Relaxed surfaces of Pt2W4C3 (P63/mmc)

Miller indices refer to the conventional cell with roughly a = 2.9 Å, c = 30.4 Å. A slab's termination, or an adsorbate's site, needn't be the most stable one. Unless it was free, the lattice is the bulk crystal's, which may come from another functional.

A (0001) slab (6 C, 4 Pt and 8 W atoms), relaxed in r2SCAN:
18
Lattice="2.8781 0 0 -1.4391 2.4925 0 0 0 42.9551" pbc="T T F"
Pt 0 1.662 7.389
W 0 0 9.571
C 1.439 0.831 10.977
W 0 0 12.403
C 1.439 0.831 13.829
W 0 0 15.253
C 1.439 0.831 16.681
W 0 0 18.083
Pt 0 1.662 20.298
Pt 1.439 0.831 22.657
W 0 0 24.873
C 0 1.662 26.274
W 0 0 27.702
C 0 1.662 29.126
W 0 0 30.552
C 0 1.662 31.978
W 0 0 33.384
Pt 1.439 0.831 35.566
